Relaxed structures from a DFT study of an O dangling bond (backed by one Si) near the interface of SiO2 on Si(001) (model 4)

They can include metastable forms and reference structures, such as a clean host or a free molecule. Learned potentials proposed many of the starting structures, and made any amorphous part.

A periodic cell (H11O218Si330, charge -1), relaxed in HSE06:
559
Lattice="11.5491 11.5491 0 -11.5491 11.5491 0 0.6552 -0.0234 34.7783" pbc="T T T"
O -3.724 7.336 0.324
Si -1.039 11.541 0.276
Si 10.507 11.556 0.284
Si -5.33 11.156 0.413
Si 6.148 11.183 0.397
O -3.699 18.88 0.37
Si -5.282 7.704 0.591
O -1.601 13.032 0.572
O 9.965 13.05 0.596
Si 6.298 7.718 0.657
Si 1.327 3.973 0.777
Si -10.224 11.536 0.837
Si 1.32 11.544 0.846
Si 1.277 15.52 0.819
Si -1.071 4.192 0.938
O -5.344 12.717 0.895
O 5.615 6.288 1.034
O 6.234 12.714 0.966
Si -1.124 15.743 0.953
O -5.957 6.335 1.13
Si -0.844 7.714 1.071
Si 1.563 7.73 1.071
Si -0.86 19.261 1.157
Si 1.523 19.261 1.165
O -1.845 10.74 1.434
O 9.737 10.756 1.464
O -5.611 15.291 1.709
O 5.927 15.308 1.728
Si 1.878 1.968 2.022
Si 1.865 13.519 2.041
Si -1.723 13.801 2.047
Si -1.708 2.272 2.063
Si -5.496 9.521 2.085
Si 6.029 9.544 2.112
Si 2.004 5.732 2.222
Si 1.965 9.704 2.23
Si -5.572 13.715 2.18
Si 5.98 13.731 2.212
Si -9.59 9.713 2.252
Si -5.675 16.829 2.285
Si 5.874 16.835 2.336
Si 1.986 17.258 2.276
Si -1.575 5.918 2.357
Si -1.635 9.43 2.394
Si -1.594 17.451 2.401
Si -1.643 21.004 2.438
Si -7.636 13.43 3.344
Si -7.512 9.598 3.393
Si 4.026 9.598 3.409
Si 3.907 13.436 3.36
Si -3.642 5.722 3.508
Si -3.622 13.472 3.463
Si 7.938 13.495 3.483
Si -3.669 17.275 3.509
Si 0.113 1.935 3.557
Si 3.944 5.635 3.565
Si -3.663 9.487 3.565
Si 7.867 9.529 3.584
Si 0.093 13.478 3.56
Si 3.936 17.171 3.603
Si 0.239 5.758 3.762
Si 0.217 9.629 3.777
Si 0.22 17.29 3.804
Si 0.217 21.189 3.807
Si -7.559 7.662 4.815
Si 3.987 7.658 4.813
Si -7.534 11.525 4.777
Si -3.641 11.51 4.816
Si 4.005 11.527 4.786
Si 7.911 11.536 4.838
Si -3.625 3.818 4.905
Si -3.716 7.601 4.929
Si -7.61 15.261 4.882
Si 3.935 15.251 4.911
Si -3.641 15.356 4.889
Si -3.728 19.166 4.925
Si 0.164 3.791 4.999
Si -11.376 11.614 5.005
Si 0.164 11.598 4.991
Si 0.152 15.32 5.021
Si 0.207 7.682 5.066
Si 0.201 19.232 5.082
Si -5.663 7.649 6.227
Si 5.881 7.652 6.228
Si -5.602 11.54 6.158
Si 5.942 11.548 6.165
Si -5.626 15.335 6.185
Si 5.929 15.338 6.194
Si -1.763 3.812 6.321
Si 2.093 3.762 6.319
Si -1.787 7.648 6.293
Si 2.158 7.67 6.321
Si -9.401 11.541 6.262
Si -1.786 11.528 6.28
Si 2.136 11.538 6.261
Si 9.769 11.541 6.293
Si 2.085 15.302 6.337
Si -1.784 15.352 6.321
Si -1.799 19.201 6.295
Si 2.159 19.224 6.325
Si -5.63 9.605 7.548
Si 5.917 9.609 7.549
Si -1.769 5.738 7.649
Si 2.119 5.718 7.635
Si -9.426 9.617 7.643
Si -1.783 9.585 7.617
Si 2.121 9.613 7.64
Si -5.605 13.436 7.576
Si 5.945 13.439 7.585
Si -5.645 17.261 7.564
Si -1.778 17.285 7.645
Si 2.117 17.267 7.637
Si 5.904 17.263 7.57
Si -1.784 21.139 7.619
Si -9.428 13.418 7.677
Si -1.789 13.431 7.658
Si 2.113 13.409 7.687
Si 9.769 13.442 7.665
Si -3.723 5.736 8.943
Si -3.722 9.582 8.938
Si 7.826 9.585 8.939
Si -3.727 17.284 8.942
Si 0.163 1.874 8.992
Si 0.174 5.729 8.969
Si 4.032 5.714 8.986
Si -7.502 9.61 8.991
Si 0.156 9.578 8.962
Si 4.045 9.611 8.99
Si -3.716 13.442 8.986
Si 0.153 13.419 8.992
Si 7.837 13.446 8.988
Si -7.495 13.452 8.992
Si 4.052 13.451 8.997
Si 0.168 17.279 8.965
Si 4.031 17.264 8.989
Si 0.156 21.129 8.962
Si 0.161 3.815 10.336
Si 0.167 7.644 10.322
Si 4.036 7.65 10.324
Si -3.713 7.653 10.303
Si 7.834 7.654 10.301
Si -7.509 11.538 10.347
Si -3.72 11.493 10.299
Si 0.13 11.495 10.33
Si 4.04 11.537 10.349
Si 7.831 11.496 10.3
Si 11.682 11.498 10.329
Si -3.708 15.387 10.323
Si 0.158 15.363 10.332
Si 7.842 15.389 10.325
Si 0.165 19.194 10.32
Si 4.037 19.199 10.326
Si -7.508 15.366 10.369
Si 4.039 15.366 10.372
Si -9.474 11.498 11.646
Si 2.075 11.498 11.645
Si -1.782 3.849 11.678
Si 2.086 3.81 11.688
Si -5.6 7.639 11.705
Si -1.78 7.647 11.654
Si 2.099 7.625 11.669
Si 5.948 7.639 11.703
Si -5.59 11.528 11.705
Si -1.815 11.513 11.664
Si 5.96 11.529 11.706
Si 9.736 11.516 11.663
Si -5.584 15.389 11.729
Si -1.783 15.397 11.676
Si 2.083 15.359 11.687
Si 5.965 15.389 11.73
Si -1.781 19.198 11.651
Si 2.098 19.173 11.668
Si 2.046 1.864 12.999
Si -5.63 9.582 13.016
Si -1.783 9.575 12.99
Si 2.098 9.564 12.98
Si 5.919 9.582 13.016
Si 9.767 9.576 12.988
Si 2.046 13.414 12.997
Si -1.852 13.463 12.999
Si 9.696 13.464 13.002
Si 2.098 21.113 12.98
Si 2.096 5.718 13.076
Si 5.975 5.743 13.125
Si -1.774 5.759 13.075
Si -5.534 13.461 13.061
Si 6.017 13.461 13.061
Si -1.774 17.308 13.071
Si 2.097 17.267 13.075
Si 5.975 17.291 13.127
Si 0.063 1.894 14.302
Si -3.703 9.613 14.335
Si 0.169 9.596 14.299
Si 7.846 9.614 14.333
Si -7.523 13.351 14.256
Si 0.064 13.44 14.301
Si 4.027 13.352 14.254
Si 0.168 21.145 14.298
Si 4.024 5.69 14.45
Si 0.153 5.771 14.431
Si -7.557 9.504 14.363
Si 3.992 9.504 14.362
Si 0.153 17.32 14.428
Si -3.65 5.776 14.527
Si -3.656 13.549 14.536
Si 7.892 13.549 14.54
Si 4.025 17.239 14.452
Si -3.649 17.327 14.523
Si -7.501 11.452 15.638
Si 0.142 11.518 15.634
Si 4.05 11.453 15.635
Si 11.687 11.521 15.632
Si 0.048 3.783 15.699
Si 0.154 7.753 15.744
Si -3.623 11.506 15.705
Si 7.924 11.504 15.707
Si -7.579 15.204 15.65
Si 3.972 15.201 15.652
Si 0.051 15.331 15.694
Si 0.153 19.301 15.742
Si 3.979 7.625 15.796
Si -3.719 7.778 15.781
Si 7.83 7.779 15.778
Si 3.982 19.175 15.796
Si -3.55 15.488 16.047
Si -3.552 3.938 16.054
Si 2.008 3.364 16.824
Si 2.009 14.91 16.821
Si -9.454 11.838 16.851
Si 2.101 11.836 16.853
Si -1.776 8.145 17.042
Si -1.712 11.256 17.046
Si 9.836 11.255 17.048
Si -5.564 11.595 16.972
Si 5.984 11.591 16.974
Si -1.777 19.694 17.041
Si -5.636 7.61 17.138
Si 5.911 7.608 17.133
Si 2.037 7.711 17.143
Si 2.038 19.261 17.138
O -4.775 15.556 17.168
O 6.771 15.553 17.174
O 2.037 1.83 17.396
Si -1.596 3.954 17.396
O 2.037 13.378 17.396
Si -6.118 14.659 17.385
Si 5.429 14.655 17.392
Si -1.594 15.503 17.387
O -5.598 13.134 17.474
O 5.951 13.13 17.478
O -1.714 9.699 17.577
O 9.836 9.698 17.579
H -5.586 6.273 17.778
H 5.963 6.269 17.769
O 1.971 4.337 18.114
O 1.974 15.886 18.109
O -9.433 10.891 18.158
O 2.138 10.889 18.159
O -5.47 10.648 18.304
O 6.071 10.642 18.305
O -1.649 12.262 18.334
O 9.895 12.26 18.336
O -1.807 7.195 18.365
O -1.811 18.742 18.362
Si 1.842 5.879 18.559
Si 1.847 17.429 18.551
Si -5.966 9.19 18.829
Si 5.586 9.18 18.83
Si 2.434 9.421 18.762
O -6.921 14.845 18.783
O 4.625 14.837 18.789
Si 2.426 20.974 18.756
Si -1.209 5.791 18.93
Si -1.204 17.338 18.92
Si -1.714 2.21 18.977
Si -1.714 13.763 18.97
O -7.554 9.279 19.108
O 4 9.264 19.127
O 0.374 5.997 19.24
O 0.378 17.551 19.226
O 3.097 6.11 19.534
O 3.096 17.657 19.531
O -3.126 13.921 19.752
O 8.423 13.921 19.76
O -0.529 2.442 20.071
O -0.534 14.006 20.068
O -5.258 8.817 20.243
O 6.315 8.797 20.231
O 1.639 9.448 20.173
O 1.647 20.994 20.175
H -1.411 9.649 20.308
Si 4.564 14.347 20.337
Si -6.982 14.352 20.328
O -1.92 5.551 20.364
O -1.902 17.089 20.357
H -1.424 21.241 20.399
O 5.407 6.358 20.665
O -5.525 13.819 20.718
O 6.02 13.806 20.722
O 5.384 17.926 20.691
Si 3.939 5.715 20.837
O -10.647 11.972 20.79
O 0.892 11.983 20.768
O -7.939 13.127 20.79
O 3.601 13.128 20.802
Si 3.923 17.265 20.845
O 4.102 4.132 21.114
Si -3.999 13.984 21.105
Si 7.545 13.981 21.11
O 4.104 15.684 21.118
Si -5.262 7.576 21.29
Si 6.313 7.552 21.274
Si 1.377 10.544 21.346
Si 0.131 1.719 21.362
Si -10.145 10.535 21.357
Si 0.127 13.276 21.353
O -3.757 7.073 21.476
O -3.729 18.605 21.471
Si -2.287 6.452 21.668
Si -1.216 9.268 21.709
Si -2.256 17.988 21.664
Si -1.177 20.808 21.778
O -1.225 7.649 21.858
O -3.839 15.389 21.894
O 7.688 15.392 21.893
O -1.191 19.183 21.857
O 3.081 6.328 22.041
O 3.05 17.873 22.041
O -8.778 10.93 22.136
O 2.733 10.934 22.143
O 0.98 2.791 22.239
O 0.211 9.862 22.245
Si -7.91 12.315 22.234
Si 3.62 12.307 22.244
O -3.555 12.835 22.153
O 7.999 12.841 22.163
O 0.978 14.341 22.238
O -0.975 12.655 22.343
O 0.267 21.388 22.28
O 10.576 12.649 22.35
O -2.462 9.875 22.555
H -6.545 11.944 22.597
H 4.982 11.921 22.603
O 5.667 7.941 22.693
O -5.904 7.976 22.714
O 9.174 9.827 22.702
O -2.258 5.514 22.993
O -2.212 17.041 22.983
Si -2.302 12.939 23.187
Si 9.253 12.957 23.195
Si -3.131 4.187 23.297
Si -3.107 15.731 23.298
O -8.506 13.311 23.377
O 3.031 13.306 23.388
Si 1.906 2.896 23.587
Si 2.816 5.966 23.581
Si 1.9 14.445 23.589
Si 2.799 17.509 23.583
O -2.225 2.928 23.753
O 2.528 4.384 23.753
O -2.239 14.449 23.772
O 2.529 15.927 23.751
O 1.528 6.843 24.024
O 1.512 18.376 24.047
Si -2.82 10.26 24.078
Si -6.199 7.521 24.234
Si 5.357 7.535 24.224
Si 8.755 10.303 24.183
O 7.165 10.156 24.342
O -2.443 11.822 24.331
O 4.158 17.983 24.347
O 4.166 6.442 24.357
O -4.392 10.093 24.359
O 9.118 11.876 24.366
O -4.188 16.014 24.456
O 7.331 15.98 24.463
O 1.07 2.588 24.943
O -4.844 6.903 24.877
O 6.703 6.928 24.9
O 1.056 14.158 24.946
O 4.987 8.885 25.024
O -1.973 9.275 25.012
O -6.542 8.831 25.116
O 9.567 9.418 25.238
Si 0.875 7.058 25.478
Si 6.074 9.988 25.524
Si 0.889 18.584 25.517
Si -4.359 5.553 25.607
Si -5.442 9.935 25.573
Si -4.347 17.121 25.614
O -0.449 6.133 25.66
O -0.421 17.648 25.732
O 0.413 8.582 25.811
O -6.243 11.304 25.838
O 5.279 11.352 25.831
O -6.25 13.898 25.832
O 0.423 20.104 25.851
O 5.251 13.924 25.982
H -6.049 14.784 26.154
Si -1.068 9.056 26.319
H 5.498 14.789 26.32
O -2.955 5.71 26.359
O -2.949 17.27 26.389
Si 0.906 2.259 26.517
O 2.021 6.536 26.482
Si 0.925 13.833 26.522
O 2.083 18.07 26.482
Si -1.012 20.613 26.465
O -0.292 1.21 26.745
O -5.479 16.617 26.671
O 6.086 16.666 26.718
O 6.906 9.46 26.805
Si -6.014 12.612 26.76
O -0.314 12.832 26.769
Si -1.544 6.268 26.855
O -4.593 9.444 26.878
Si 5.5 12.594 26.853
Si -1.53 17.792 26.918
O 2.246 13.083 27.04
O -9.289 13.134 27.074
O -1.673 7.843 27.212
O -1.118 10.391 27.18
O -1.626 19.362 27.296
O 0.62 3.586 27.392
O 10.662 10.317 27.44
O -4.518 12.496 27.351
O 0.716 15.159 27.42
O 6.972 12.473 27.468
O 2.617 10.633 27.948
Si -0.902 11.816 27.873
Si 5.637 5.851 28.044
Si 2.52 6.537 28.008
O -8.841 10.695 27.996
Si 10.691 11.84 27.956
Si 2.573 18.106 28.011
O 4.041 6.027 28.069
O 6.457 7.224 28.101
O 4.77 9.152 28.149
O 4.485 12.495 28.128
O -6.988 12.58 28.064
Si 5.688 17.387 28.13
O -1.033 5.462 28.151
Si 6.355 8.841 28.195
Si 2.907 12.212 28.218
Si -8.562 12.285 28.224
O -1.021 16.946 28.198
O 4.094 17.593 28.151
O -5.042 7.227 28.277
Si -5.119 8.846 28.291
O -6.677 9.233 28.284
O 9.307 12.444 28.433
O 2.396 8.048 28.546
O -2.221 12.495 28.469
O 2.473 19.642 28.481
Si 0.269 4.605 28.591
Si 0.332 16.16 28.628
Si -8.199 9.412 28.733
Si 3.296 9.375 28.7
Si -3.758 12.83 28.724
O 1.551 5.563 28.857
Si 7.77 12.659 28.867
O 1.572 17.181 28.873
O 0.048 11.522 29.131
O -4.01 14.384 29.06
O 11.663 11.856 29.237
O 7.556 14.234 29.267
O -5.48 16.53 29.302
O 6.147 16.455 29.339
O 7.131 9.448 29.42
O -4.287 9.457 29.536
O 2.305 12.6 29.688
O -9.061 12.683 29.724
O -0.093 3.864 29.97
O -4.285 11.997 29.997
O 0.066 15.405 30.02
O 7.328 11.754 30.067
Si -4.874 15.275 30.078
Si 6.67 15.186 30.187
O -8.135 9.663 30.305
O 3.413 9.71 30.259
Si 1.099 0.649 30.444
Si 0.947 11.995 30.373
Si -4.201 10.563 30.729
O -6.146 14.505 30.729
O 5.352 14.475 30.818
H -4.349 6.753 30.899
Si 7.229 10.238 30.899
O 0.137 13.1 31.225
O 1.268 10.724 31.328
O -3.907 15.75 31.275
O 0.5 1.787 31.411
O -10.198 10.888 31.362
O 7.563 15.774 31.415
Si 0.075 3.34 31.483
O -4.687 7.44 31.474
Si 0.12 14.697 31.466
O 7.084 8.632 31.65
Si 2.539 9.754 31.598
Si -8.976 9.88 31.642
O -2.837 10.547 31.625
O -5.456 10.427 31.736
O 8.673 10.573 31.703
O 5.887 10.776 31.718
O 2.128 8.247 32.067
O 4.647 7.628 32.231
O 2.048 20.003 32.205
O 1.165 4.178 32.305
Si -6.554 14.286 32.278
O 1.453 15.007 32.299
O 4.36 18.75 32.323
O -1.251 3.571 32.375
Si 4.922 14.221 32.36
O -1.101 15.197 32.391
O 3.482 3.151 32.624
Si 6.233 7.708 32.587
O -6.404 12.729 32.591
O 4.331 12.758 32.578
O 6.796 6.186 32.707
Si -5.631 7.033 32.713
O 3.495 10.344 32.748
O -7.92 10.536 32.663
Si -6.44 11.143 32.794
Si 4.847 11.232 32.804
Si -4.365 16.187 32.769
O 3.006 5.765 32.892
Si 3.215 7.357 32.908
O 3.895 15.356 32.861
O 2.178 17.404 32.907
Si 7.137 15.768 32.987
Si 2.89 18.85 32.977
Si -2.304 10.294 33.139
Si 2.488 4.277 33.212
O -1.996 8.709 33.193
Si 9.212 10.314 33.178
O -5.606 15.23 33.191
O 6.227 17.081 33.205
O -1.48 6.094 33.304
O 6.253 14.446 33.265
Si 2.42 15.834 33.275
O -1.389 17.696 33.34
O -1.939 20.295 33.283
O -0.919 11.048 33.581
O 10.601 11.094 33.605
Si -1.582 4.492 33.679
Si -1.571 16.097 33.661
O -3.172 15.874 33.812
O -3.152 4.208 33.977
O -5.326 8.037 33.95
O 6.248 8.272 34.119
Si -1.735 7.453 34.171
O -3.419 10.803 34.209
Si -1.705 19.028 34.227
O 8.099 10.783 34.281
O -6.018 10.885 34.326
O 5.441 11.121 34.307
H -8.768 11.509 34.384
H 2.734 11.563 34.373
O 3.059 7.803 34.453
O 2.993 19.281 34.522
